Relaxed structures: Fd-3m Lu2Ti2O7(100) on Fm-3m SnTe(100)

2 cells of Lu2Ti2O7(100) on 5 of SnTe(100), with [010] along [01-3]; the film is strained by +0.8% and +0.8% in the plane and −0.4% along its normal. The learned potential PET-MAD placed the film on the substrate, for up to three pairs of terminations. DFT then relaxed up to 6 Å on each side of the interface, with the rest of the substrate held and the rest of the film rigid, and the same atoms of each slab alone.

The interface (32 Lu, 112 O, 35 Sn, 35 Te and 32 Ti atoms), relaxed in r2SCAN+rVV10:
246
Lattice="4.4811 8.9622 0 -8.9622 4.4811 0 0 0 57.6" pbc="T T F"
Te -2.251 2.232 7.296
Te -6.732 6.713 7.296
Te -2.25 6.714 7.296
Te 2.231 6.714 7.296
Te -2.251 11.195 7.296
Sn 0 0.02 7.4
Sn -4.481 4.501 7.4
Sn 0 4.501 7.4
Sn -4.481 8.982 7.4
Sn 0 8.982 7.4
Sn -2.249 2.244 10.318
Sn -6.73 6.725 10.318
Sn -2.249 6.725 10.318
Sn 2.232 6.725 10.318
Sn -2.249 11.206 10.318
Te -4.497 4.472 10.384
Te -0.016 4.472 10.384
Te -4.497 8.953 10.384
Te -0.016 8.953 10.384
Te 4.465 8.953 10.384
Sn 0 0 13.618
Te -2.24 2.24 13.618
Sn -4.481 4.481 13.618
Sn 0 4.481 13.618
Te -6.722 6.722 13.618
Te -2.24 6.722 13.618
Te 2.24 6.722 13.618
Sn -4.481 8.962 13.618
Sn 0 8.962 13.618
Te -2.24 11.203 13.618
Te 0 0 16.786
Sn -2.24 2.24 16.786
Te -4.481 4.481 16.786
Te 0 4.481 16.786
Sn -6.722 6.722 16.786
Sn -2.24 6.722 16.786
Sn 2.24 6.722 16.786
Te -4.481 8.962 16.786
Te 0 8.962 16.786
Sn -2.24 11.203 16.786
Sn 0 0 19.955
Te -2.24 2.24 19.955
Sn -4.481 4.481 19.955
Sn 0 4.481 19.955
Te -6.722 6.722 19.955
Te -2.24 6.722 19.955
Te 2.24 6.722 19.955
Sn -4.481 8.962 19.955
Sn 0 8.962 19.955
Te -2.24 11.203 19.955
Te -4.422 4.482 22.983
Sn -2.196 11.223 23.049
Te -8.9 4.478 23.067
Sn -2.162 6.731 23.121
Te 0.044 8.956 23.143
Te 0.062 4.477 23.191
Sn 2.283 6.75 23.171
Te -4.387 8.952 23.2
Sn -2.244 2.2 23.303
Sn -6.693 6.646 23.253
Sn 0.017 4.325 26.177
Te 2.43 6.575 26.17
Sn -4.389 8.79 26.228
Sn -4.569 4.358 26.266
Te -6.614 6.734 26.318
Te -2.169 2.31 26.366
Sn 4.385 8.84 26.438
Te -1.941 6.699 26.69
Sn 0.26 8.688 26.681
Te -2.198 11.361 27.091
O -4.308 5.071 28.197
O 3.909 8.698 28.565
O 0.871 7.975 28.654
Ti 2.507 7.988 29.549
Lu -7.641 3.893 29.749
Lu -0.435 6.485 29.696
Ti -4.114 5.319 29.875
O 1.657 6.366 30.444
O -2.359 5.753 30.491
O -4.81 11.657 30.538
O -5.71 4.617 30.598
O -4.65 6.984 30.643
O -3.478 3.561 30.808
O -8.079 5.634 30.849
O 2.137 9.219 30.813
O -1.084 8.024 30.881
O -0.211 4.854 31.336
O -2.381 11.554 31.413
Ti -2.046 4.359 31.921
Lu -6.355 6.364 31.916
Lu -2.917 7.529 31.898
Ti -5.073 3.331 31.965
Ti 1.434 5.481 32.038
Lu -0.714 0.967 32.135
Lu 0.367 8.81 32.134
Ti -4.083 11.093 32.097
O -5.773 10.401 32.883
O -1.172 2.934 32.959
O 1.74 3.799 32.958
O -3.35 9.533 32.988
O -0.439 10.633 32.986
O -3.557 3.85 33.139
O -2.094 5.859 33.104
O 0.78 6.82 33.118
O -5.941 4.55 33.15
O -4.663 7.067 33.246
O -4.363 12.571 33.164
O 2.066 9.349 33.372
O -8.05 5.971 33.722
O -1.237 8.245 33.738
Lu -5.188 8.78 34.33
Lu -2.96 2.11 34.431
Ti 0.417 3.182 34.375
Ti -1.855 9.88 34.39
Ti -7.429 4.306 34.467
Lu -4.126 5.48 34.491
Ti -0.758 6.531 34.455
Lu 2.614 7.692 34.492
O -0.177 4.871 35.236
O -2.417 11.592 35.236
O -0.924 2.429 35.629
O -3.538 3.753 35.643
O -6.157 5.079 35.632
O 0.564 7.319 35.632
O -3.165 9.151 35.629
O -5.778 10.475 35.643
O -2.21 6.365 35.656
O -7.098 7.861 35.654
O -0.377 10.102 35.654
O -4.45 13.087 35.656
O -4.654 7.114 36.048
O 2.067 9.355 36.048
Ti -0.733 0.953 36.879
Lu -5.221 3.192 36.88
Lu -1.857 4.31 36.88
Lu 1.501 5.433 36.88
Ti -6.336 6.556 36.878
Ti -2.974 7.674 36.879
Ti 0.385 8.796 36.878
Lu -4.098 11.032 36.88
O -8.015 5.994 37.711
O -1.294 8.235 37.711
O -1.498 2.257 38.105
O -0.179 4.873 38.118
O -5.569 5.248 38.103
O -2.791 6.198 38.128
O 1.153 7.488 38.103
O -6.531 8.031 38.132
O 3.931 8.439 38.128
O -3.739 8.979 38.105
O 0.191 10.272 38.132
O -2.419 11.595 38.118
O -3.538 3.749 38.525
O -5.778 10.471 38.525
Ti -2.979 2.07 39.354
Lu 0.382 3.193 39.355
Lu -7.454 4.316 39.352
Ti -4.095 5.434 39.354
Lu -0.732 6.557 39.352
Ti 2.627 7.674 39.354
Ti -5.22 8.792 39.354
Lu -1.858 9.915 39.355
O -4.658 7.111 40.186
O 2.064 9.352 40.186
O -1.676 2.838 40.581
O -5.405 4.67 40.578
O -2.617 5.621 40.603
O -8.019 5.994 40.592
O 1.316 6.91 40.578
O -1.297 8.234 40.592
O -6.691 8.606 40.605
O -3.917 9.56 40.581
O 0.031 10.847 40.605
O -4.858 12.342 40.603
O -0.173 4.874 40.997
O -2.414 11.595 40.997
Lu -0.74 0.951 41.829
Ti -5.214 3.193 41.829
Ti -1.855 4.315 41.828
Ti 1.507 5.434 41.829
Lu -6.338 6.551 41.829
Lu -2.98 7.673 41.829
Lu 0.383 8.791 41.829
Ti -4.096 11.037 41.828
O -3.534 3.754 42.66
O -5.775 10.476 42.66
O -1.088 3.007 43.052
O 1.69 3.958 43.078
O -5.979 4.498 43.054
O -2.05 5.79 43.081
O 0.742 6.738 43.054
O -4.66 7.114 43.067
O 2.062 9.354 43.067
O -3.328 9.729 43.052
O -0.551 10.679 43.078
O -4.29 12.512 43.081
O -8.019 5.99 43.474
O -1.297 8.231 43.474
Ti 0.397 3.171 44.173
Ti -1.844 9.892 44.173
Lu -2.981 2.096 44.252
Lu -5.222 8.818 44.252
Ti -7.441 4.252 44.414
Lu -4.098 5.448 44.376
Ti -0.72 6.493 44.414
Lu 2.624 7.689 44.376
O -0.171 4.85 44.97
O -2.411 11.572 44.97
O -0.927 2.489 45.495
O -3.525 3.715 45.462
O -7.106 7.896 45.503
O -3.168 9.21 45.495
O -0.384 10.136 45.503
O -5.765 10.437 45.462
O -6.131 4.975 45.761
O -2.195 6.287 45.765
O 0.59 7.215 45.761
O -4.435 13.009 45.765
O -4.639 7.064 45.913
O 2.082 9.304 45.913
Ti -0.759 1.159 46.71
Ti -6.445 6.729 46.713
Ti -2.999 7.881 46.71
Ti 0.277 8.97 46.713
Lu -5.173 3.124 46.804
Lu -1.851 4.229 46.803
Lu 1.549 5.365 46.804
Lu -4.092 10.951 46.803
O -8.037 6.048 47.578
O -1.316 8.289 47.578
O -1.646 2.102 47.933
O -0.119 4.7 47.918
O -6.298 8.013 47.941
O -3.887 8.823 47.933
O 0.423 10.253 47.941
O -2.359 11.422 47.918
O -3.619 3.994 48.142
O 3.102 6.235 48.142
Ti -3.151 2.591 49.327
Lu 0.368 3.242 49.278
Ti -5.391 9.313 49.327
Lu -1.872 9.963 49.278
O -1.618 3.046 50.202
O 2.071 4.28 50.2
O -3.858 9.768 50.202
O -0.17 11.001 50.2

The strained slab of Fd-3m Lu2Ti2O7(100) alone (32 Lu, 112 O and 32 Ti atoms), relaxed in r2SCAN+rVV10:
176
Lattice="4.4811 8.9622 0 -8.9622 4.4811 0 0 0 35.84" pbc="T T F"
O -2.835 6.096 7.137
O 3.797 8.567 7.077
O 0.793 7.567 7.185
O -5.894 5.085 7.427
Ti 2.302 8.145 8.001
Lu -7.733 4.202 8.085
Ti -4.265 5.527 8.097
Lu -0.876 6.457 8.097
O -4.413 3.708 9.067
O 1.926 9.52 9.242
O -4.8 6.922 9.295
O 1.548 6.862 9.414
O -4.99 12.194 9.393
O -2.665 5.49 9.479
O -7.996 5.702 9.482
O -1.269 7.943 9.464
O -0.188 4.895 9.782
O -2.454 11.719 9.76
Lu -0.799 0.782 10.534
Ti -5.182 3.198 10.518
Lu -3.024 7.423 10.496
Ti 1.449 5.56 10.607
Lu -6.444 6.506 10.648
Lu 0.419 8.606 10.566
Ti -4.11 11.209 10.607
Ti -1.852 4.457 10.683
O -5.653 10.167 11.219
O -0.434 10.53 11.522
O -1.111 2.828 11.579
O -3.509 3.773 11.591
O 1.642 3.806 11.587
O -5.964 4.555 11.638
O -3.231 9.636 11.614
O -2.01 5.852 11.849
O 0.851 6.718 11.858
O -4.657 7.067 11.906
O 2.059 9.264 11.9
O -4.341 12.503 11.862
O -7.98 5.94 12.394
O -1.172 8.209 12.372
Lu -2.933 2.099 12.914
Ti -1.795 9.84 12.911
Ti 0.451 3.135 12.969
Lu -4.084 5.406 13.047
Lu -5.062 8.811 12.968
Ti -7.359 4.276 13.069
Ti -0.677 6.529 13.138
Lu 2.657 7.774 13.198
O -0.116 4.855 13.847
O -2.356 11.577 13.847
O -0.863 2.414 14.239
O -6.096 5.064 14.242
O 0.625 7.304 14.242
O -3.104 9.136 14.239
O -3.477 3.738 14.253
O -2.149 6.35 14.267
O -7.037 7.846 14.265
O -0.316 10.087 14.265
O -5.717 10.46 14.253
O -4.39 13.072 14.267
O -4.593 7.099 14.658
O 2.128 9.34 14.658
Ti -0.672 0.937 15.49
Lu -5.16 3.177 15.49
Lu -1.796 4.295 15.49
Lu 1.562 5.417 15.49
Ti -6.275 6.541 15.489
Ti -2.913 7.659 15.49
Ti 0.446 8.781 15.489
Lu -4.037 11.017 15.49
O -7.954 5.979 16.321
O -1.233 8.22 16.321
O -1.437 2.242 16.715
O -0.118 4.858 16.728
O -5.508 5.232 16.713
O -2.73 6.183 16.739
O 1.214 7.473 16.713
O -6.47 8.016 16.742
O 3.991 8.424 16.739
O -3.678 8.964 16.715
O 0.252 10.256 16.742
O -2.358 11.58 16.728
O -3.477 3.734 17.135
O -5.717 10.456 17.135
Ti -2.918 2.055 17.964
Lu 0.443 3.178 17.966
Lu -7.393 4.301 17.962
Ti -4.034 5.418 17.964
Lu -0.671 6.542 17.962
Ti 2.688 7.659 17.964
Ti -5.159 8.777 17.964
Lu -1.797 9.899 17.966
O -4.597 7.096 18.796
O 2.125 9.337 18.796
O -1.615 2.823 19.191
O -5.345 4.655 19.189
O -2.556 5.606 19.214
O -7.958 5.979 19.202
O 1.377 6.895 19.189
O -1.236 8.219 19.202
O -6.63 8.591 19.216
O -3.856 9.545 19.191
O 0.091 10.831 19.216
O -4.797 12.327 19.214
O -0.112 4.859 19.608
O -2.353 11.58 19.608
Lu -0.679 0.936 20.44
Ti -5.153 3.178 20.439
Ti -1.794 4.3 20.438
Ti 1.568 5.419 20.439
Lu -6.277 6.536 20.439
Lu -2.919 7.658 20.44
Lu 0.444 8.776 20.439
Ti -4.035 11.022 20.438
O -3.473 3.739 21.27
O -5.714 10.46 21.27
O -1.027 2.992 21.662
O 1.751 3.943 21.688
O -5.918 4.483 21.665
O -1.989 5.775 21.691
O 0.803 6.723 21.665
O -4.599 7.099 21.677
O 2.123 9.339 21.677
O -3.267 9.714 21.662
O -0.49 10.664 21.688
O -4.229 12.497 21.691
O -7.958 5.975 22.084
O -1.236 8.215 22.084
Ti 0.457 3.156 22.784
Ti -1.783 9.877 22.784
Lu -2.92 2.081 22.863
Lu -5.161 8.803 22.863
Ti -7.38 4.237 23.024
Lu -4.037 5.433 22.986
Ti -0.659 6.478 23.024
Lu 2.685 7.674 22.986
O -0.11 4.835 23.58
O -2.35 11.557 23.58
O -0.867 2.474 24.106
O -3.464 3.7 24.072
O -7.045 7.88 24.114
O -3.107 9.195 24.106
O -0.323 10.121 24.114
O -5.704 10.422 24.072
O -6.07 4.96 24.372
O -2.134 6.272 24.375
O 0.651 7.2 24.372
O -4.374 12.994 24.375
O -4.579 7.049 24.523
O 2.143 9.289 24.523
Ti -0.698 1.144 25.32
Ti -6.384 6.714 25.324
Ti -2.938 7.866 25.32
Ti 0.338 8.954 25.324
Lu -5.112 3.109 25.415
Lu -1.79 4.214 25.414
Lu 1.61 5.349 25.415
Lu -4.031 10.936 25.414
O -7.976 6.033 26.188
O -1.255 8.274 26.188
O -1.585 2.087 26.543
O -0.058 4.685 26.528
O -3.826 8.808 26.543
O -2.298 11.407 26.528
O -6.237 7.998 26.551
O 0.484 10.238 26.551
O -3.559 3.979 26.752
O -5.799 10.7 26.752
Ti -3.09 2.576 27.937
Lu 0.429 3.227 27.889
Ti -5.33 9.298 27.937
Lu -1.811 9.948 27.889
O -1.557 3.031 28.812
O 2.132 4.265 28.81
O -3.797 9.753 28.812
O -0.109 10.986 28.81

The interface (32 Lu, 112 O, 35 Sn, 35 Te and 32 Ti atoms), relaxed in r2SCAN+rVV10:
246
Lattice="4.4811 8.9622 0 -8.9622 4.4811 0 0 0 56" pbc="T T F"
Te -2.251 2.232 6.789
Te -6.732 6.713 6.789
Te -2.25 6.714 6.789
Te 2.231 6.714 6.789
Te -2.251 11.195 6.789
Sn 0 0.02 6.893
Sn -4.481 4.501 6.893
Sn 0 4.501 6.893
Sn -4.481 8.982 6.893
Sn 0 8.982 6.893
Sn -2.249 2.244 9.81
Sn -6.73 6.725 9.81
Sn -2.249 6.725 9.81
Sn 2.232 6.725 9.81
Sn -2.249 11.206 9.81
Te -4.497 4.472 9.876
Te -0.016 4.472 9.876
Te -4.497 8.953 9.876
Te -0.016 8.953 9.876
Te 4.465 8.953 9.876
Sn 0 0 13.11
Te -2.24 2.24 13.11
Sn -4.481 4.481 13.11
Sn 0 4.481 13.11
Te -6.722 6.722 13.11
Te -2.24 6.722 13.11
Te 2.24 6.722 13.11
Sn -4.481 8.962 13.11
Sn 0 8.962 13.11
Te -2.24 11.203 13.11
Te 0 0 16.279
Sn -2.24 2.24 16.279
Te -4.481 4.481 16.279
Te 0 4.481 16.279
Sn -6.722 6.722 16.279
Sn -2.24 6.722 16.279
Sn 2.24 6.722 16.279
Te -4.481 8.962 16.279
Te 0 8.962 16.279
Sn -2.24 11.203 16.279
Sn 0 0 19.447
Te -2.24 2.24 19.447
Sn -4.481 4.481 19.447
Sn 0 4.481 19.447
Te -6.722 6.722 19.447
Te -2.24 6.722 19.447
Te 2.24 6.722 19.447
Sn -4.481 8.962 19.447
Sn 0 8.962 19.447
Te -2.24 11.203 19.447
Te -8.929 4.506 22.428
Sn -2.198 6.755 22.626
Te 0.003 8.986 22.553
Sn -2.217 11.22 22.633
Sn -2.247 2.22 22.708
Te 0.023 4.5 22.709
Sn -6.677 6.723 22.684
Te -4.446 9.01 22.744
Te -4.451 4.479 22.756
Sn 2.25 6.817 22.772
Sn -0.085 0.137 25.598
Sn 0.052 4.495 25.666
Te -6.621 6.804 25.68
Sn -4.61 8.998 25.738
Sn -4.503 4.471 25.814
Te -2.244 6.617 25.778
Te -2.257 2.288 25.914
Te 2.26 6.761 25.857
Sn -0.065 8.879 25.979
Te -2.28 11.296 26.088
O 0.325 0.798 27.531
O -0.658 8.326 27.896
Ti -0.992 6.487 28.571
Lu -0.337 2.567 28.736
Ti -7.853 4.116 28.766
Lu -2.399 9.453 28.785
O -1.557 4.719 29.15
O -3.92 11.392 29.238
O 0.543 6.45 29.436
O -6.221 4.271 29.452
O 1.27 3.387 29.727
O -4.674 6.513 29.7
O -1.984 7.46 29.715
O 2.219 8.737 29.664
O -0.925 10.159 29.936
O -8.539 5.313 29.969
O -1.742 2.405 30.275
O -3.928 9.131 30.272
Lu 0.298 8.466 30.48
Lu -6.543 6.278 30.663
Ti -2.224 4.149 30.873
Ti -3.635 7.3 30.875
Lu 1.065 5.038 31.047
Ti 3.121 9.538 30.959
Ti -4.497 10.807 30.963
Lu -5.631 2.886 31.131
O -2.908 5.733 31.812
O -5.926 9.954 31.85
O -3.654 3.304 31.873
O 3.761 7.937 31.881
O -0.799 4.354 31.962
O -3.047 11.1 31.997
O 0.451 6.927 32.101
O -5.054 7.244 32.147
O 1.598 9.477 32.091
O -6.29 4.712 32.177
O -2.264 8.226 32.224
O -0.113 1.474 32.306
O 1.53 3.62 32.717
O -0.735 10.456 32.825
Lu -1.302 6.514 33.309
Ti -3.519 1.966 33.373
Ti -0.15 2.962 33.378
Lu -8.019 4.235 33.37
Lu 1.977 7.639 33.44
Ti -5.764 8.662 33.39
Ti -2.378 9.669 33.357
Lu -4.714 5.385 33.454
O -1.84 2.518 34.203
O -4.081 9.24 34.203
O 0.576 1.788 34.623
O -4.257 3.256 34.621
O -0.326 4.58 34.598
O 2.465 5.497 34.621
O -2.958 5.881 34.609
O -5.585 7.177 34.596
O 3.764 8.121 34.609
O -1.665 8.51 34.623
O 1.137 9.417 34.596
O -2.566 11.302 34.598
O -6.321 4.763 35.015
O 0.401 7.004 35.015
Lu -1.28 0.838 35.846
Ti -5.758 3.083 35.845
Lu -2.397 4.197 35.847
Ti 0.963 5.323 35.845
Ti -6.881 6.444 35.846
Lu -3.52 7.559 35.846
Ti -0.159 8.684 35.846
Lu -4.638 10.919 35.847
O 1.522 3.643 36.677
O -0.719 10.365 36.677
O -1.837 2.518 37.084
O -4.461 3.812 37.098
O -0.544 5.152 37.069
O -8.171 5.704 37.095
O 2.26 6.053 37.098
O -5.378 6.614 37.072
O -1.45 7.945 37.095
O 1.343 8.855 37.072
O -4.077 9.24 37.084
O -2.784 11.874 37.069
O -2.961 5.878 37.491
O 3.761 8.119 37.491
Lu -3.517 1.959 38.322
Lu -0.158 3.085 38.319
Ti -8.001 4.202 38.321
Ti -4.639 5.318 38.321
Ti -1.279 6.443 38.321
Ti 2.082 7.558 38.321
Lu -5.758 8.681 38.322
Lu -2.398 9.807 38.319
O -6.321 4.759 39.152
O 0.4 6.999 39.152
O -1.104 4.936 39.545
O -4.807 6.821 39.548
O 1.915 9.061 39.548
O -3.344 11.658 39.545
O 0.224 1.016 39.57
O 1.523 3.64 39.558
O -3.905 4.029 39.572
O 2.816 6.27 39.572
O -2.016 7.738 39.57
O -0.717 10.362 39.558
O -1.84 2.523 39.964
O -4.08 9.245 39.964
Ti -1.277 0.842 40.794
Lu -5.761 3.078 40.795
Ti -2.4 4.203 40.795
Lu 0.961 5.319 40.795
Lu -6.878 6.438 40.796
Ti -3.518 7.564 40.794
Lu -0.156 8.678 40.796
Ti -4.64 10.925 40.795
O -2.959 5.884 41.626
O 3.762 8.124 41.626
O 0.02 1.572 42.047
O -3.69 3.464 42.044
O -0.897 4.374 42.021
O -6.318 4.759 42.034
O 0.404 6.999 42.034
O -5.025 7.393 42.019
O -2.221 8.293 42.047
O 1.697 9.633 42.019
O -5.931 10.186 42.044
O -3.138 11.096 42.021
O 1.52 3.638 42.44
O -0.72 10.359 42.44
Lu -8.05 4.143 43.202
Lu -1.328 6.383 43.202
Ti -3.591 2.066 43.275
Ti -0.185 3.091 43.278
Lu -4.626 5.285 43.311
Lu 2.096 7.525 43.311
Ti -5.832 8.788 43.275
Ti -2.425 9.813 43.278
O -1.825 2.485 43.886
O -4.065 9.207 43.886
O -4.462 3.265 44.343
O 2.26 5.506 44.343
O -0.502 4.657 44.528
O -2.984 6.01 44.545
O 3.738 8.251 44.545
O -2.743 11.378 44.528
O 0.492 1.976 44.836
O -6.401 4.974 44.778
O 0.321 7.215 44.778
O -5.532 7.346 44.759
O -1.749 8.698 44.836
O 1.19 9.587 44.759
Lu -1.338 1.144 45.675
Ti -6.001 3.296 45.679
Ti 0.721 5.537 45.679
Lu -3.579 7.865 45.675
Ti -6.835 6.659 45.795
Ti -0.113 8.9 45.795
Lu -2.185 4.689 46.126
Lu -4.426 11.411 46.126
O 1.464 3.844 46.398
O -0.776 10.566 46.398
O -4.44 4.136 46.682
O 2.282 6.376 46.682
O -0.503 5.712 46.938
O -2.744 12.433 46.938
O -2.126 2.664 46.964
O -4.366 9.385 46.964
O -3.233 6.34 47.337
O 3.488 8.58 47.337
O -6.048 6.58 47.568
O 0.673 8.821 47.568
Lu -3.935 2.362 47.885
Lu -6.175 9.083 47.885
Ti -4.605 5.381 48.001
Ti 2.116 7.621 48.001
O -4.277 4.088 49.19
O 2.445 6.328 49.19

The strained slab of Fd-3m Lu2Ti2O7(100) alone (32 Lu, 112 O and 32 Ti atoms), relaxed in r2SCAN+rVV10:
176
Lattice="4.4811 8.9622 0 -8.9622 4.4811 0 0 0 35.84" pbc="T T F"
O -8.357 5.444 7.102
O -1.635 7.684 7.101
Ti -7.855 4.191 8.277
Ti -1.134 6.432 8.277
Lu -0.186 2.502 8.39
Lu -2.426 9.224 8.39
O -1.596 4.62 8.704
O -3.836 11.341 8.704
O -6.197 4.255 8.978
O 0.525 6.496 8.978
O -4.46 6.417 9.315
O 2.262 8.659 9.315
O 1.394 3.349 9.355
O -0.846 10.071 9.355
O -8.504 5.274 9.588
O -1.782 7.515 9.588
O -1.689 2.343 9.868
O -3.93 9.064 9.867
Lu -6.39 6.187 10.174
Lu 0.332 8.428 10.174
Ti -2.202 4.07 10.457
Ti -4.442 10.792 10.457
Lu -5.606 2.808 10.612
Lu 1.116 5.049 10.612
Ti -3.552 7.249 10.578
Ti 3.17 9.489 10.579
O -3.632 3.228 11.407
O -5.873 9.95 11.407
O -0.749 4.307 11.501
O -2.87 5.667 11.486
O 3.853 7.908 11.485
O -2.989 11.027 11.5
O -6.229 4.647 11.732
O 0.492 6.888 11.732
O -5.061 7.203 11.726
O 1.661 9.444 11.727
O -0.07 1.471 11.913
O -2.311 8.192 11.913
O 1.543 3.692 12.364
O -0.697 10.413 12.363
Lu -1.264 6.495 12.949
Ti -3.5 1.955 12.966
Ti -0.125 2.968 12.966
Lu -7.986 4.256 12.95
Ti -5.741 8.677 12.966
Ti -2.365 9.689 12.965
Lu -4.699 5.371 13.061
Lu 2.022 7.612 13.062
O -1.813 2.53 13.801
O -4.054 9.251 13.801
O 0.602 1.8 14.22
O -4.23 3.268 14.219
O -0.299 4.592 14.196
O 2.492 5.509 14.219
O -2.931 5.892 14.207
O -5.558 7.188 14.193
O 3.79 8.133 14.207
O -1.638 8.522 14.22
O 1.163 9.429 14.193
O -2.54 11.313 14.196
O -6.294 4.775 14.612
O 0.427 7.016 14.612
Lu -1.253 0.849 15.444
Ti -5.732 3.094 15.443
Lu -2.37 4.209 15.444
Ti 0.99 5.335 15.443
Ti -6.854 6.455 15.444
Lu -3.494 7.571 15.444
Ti -0.133 8.696 15.444
Lu -4.611 10.93 15.444
O 1.548 3.655 16.275
O -0.692 10.376 16.275
O -1.81 2.53 16.682
O -4.435 3.824 16.696
O -0.517 5.164 16.667
O -8.145 5.716 16.693
O 2.287 6.064 16.696
O -5.352 6.626 16.669
O -1.423 7.957 16.693
O 1.37 8.867 16.669
O -4.051 9.251 16.682
O -2.757 11.885 16.667
O -2.934 5.89 17.089
O 3.787 8.13 17.089
Lu -3.491 1.97 17.92
Lu -0.131 3.097 17.916
Ti -7.974 4.214 17.918
Ti -4.613 5.329 17.918
Ti -1.253 6.455 17.918
Ti 2.109 7.57 17.918
Lu -5.731 8.692 17.92
Lu -2.371 9.819 17.916
O -6.295 4.77 18.75
O 0.427 7.011 18.75
O -1.077 4.948 19.143
O -4.78 6.832 19.145
O 1.942 9.073 19.145
O -3.318 11.669 19.143
O 0.251 1.027 19.168
O 1.55 3.651 19.156
O -3.879 4.04 19.17
O 2.843 6.281 19.17
O -1.989 7.749 19.168
O -0.691 10.373 19.156
O -1.813 2.534 19.562
O -4.054 9.256 19.562
Ti -1.251 0.854 20.392
Lu -5.734 3.09 20.393
Ti -2.373 4.215 20.393
Lu 0.987 5.33 20.393
Lu -6.851 6.449 20.394
Ti -3.491 7.575 20.392
Lu -0.13 8.69 20.394
Ti -4.614 10.936 20.393
O -2.933 5.895 21.224
O 3.789 8.136 21.224
O 0.046 1.583 21.645
O -3.664 3.475 21.642
O -0.871 4.385 21.619
O -6.291 4.77 21.631
O 0.43 7.011 21.631
O -4.998 7.404 21.616
O -2.194 8.305 21.645
O 1.724 9.645 21.616
O -5.904 10.197 21.642
O -3.111 11.107 21.619
O 1.547 3.649 22.038
O -0.694 10.371 22.038
Lu -8.023 4.154 22.8
Lu -1.301 6.395 22.8
Ti -3.565 2.078 22.873
Ti -0.158 3.102 22.876
Lu -4.599 5.296 22.909
Lu 2.123 7.537 22.909
Ti -5.805 8.799 22.873
Ti -2.399 9.824 22.876
O -1.798 2.497 23.484
O -4.039 9.218 23.484
O -4.435 3.277 23.941
O 2.287 5.517 23.941
O -0.476 4.668 24.126
O -2.957 6.022 24.143
O 3.765 8.262 24.143
O -2.716 11.39 24.126
O 0.518 1.988 24.434
O -6.374 4.986 24.376
O 0.347 7.226 24.376
O -5.505 7.358 24.357
O -1.722 8.709 24.434
O 1.216 9.598 24.357
Lu -1.312 1.155 25.273
Ti -5.974 3.308 25.277
Ti 0.748 5.548 25.277
Lu -3.552 7.877 25.273
Ti -6.808 6.671 25.393
Ti -0.086 8.911 25.393
Lu -2.159 4.701 25.724
Lu -4.399 11.422 25.724
O 1.491 3.856 25.996
O -0.75 10.578 25.996
O -4.413 4.147 26.28
O 2.308 6.388 26.28
O -0.477 5.723 26.536
O -2.717 12.445 26.536
O -2.099 2.675 26.562
O -4.34 9.397 26.562
O -3.207 6.351 26.934
O 3.515 8.592 26.934
O -6.022 6.591 27.165
O 0.7 8.832 27.165
Lu -3.908 2.373 27.483
Lu -6.149 9.095 27.483
Ti -4.578 5.392 27.599
Ti 2.143 7.633 27.599
O -4.25 4.099 28.788
O 2.472 6.34 28.788
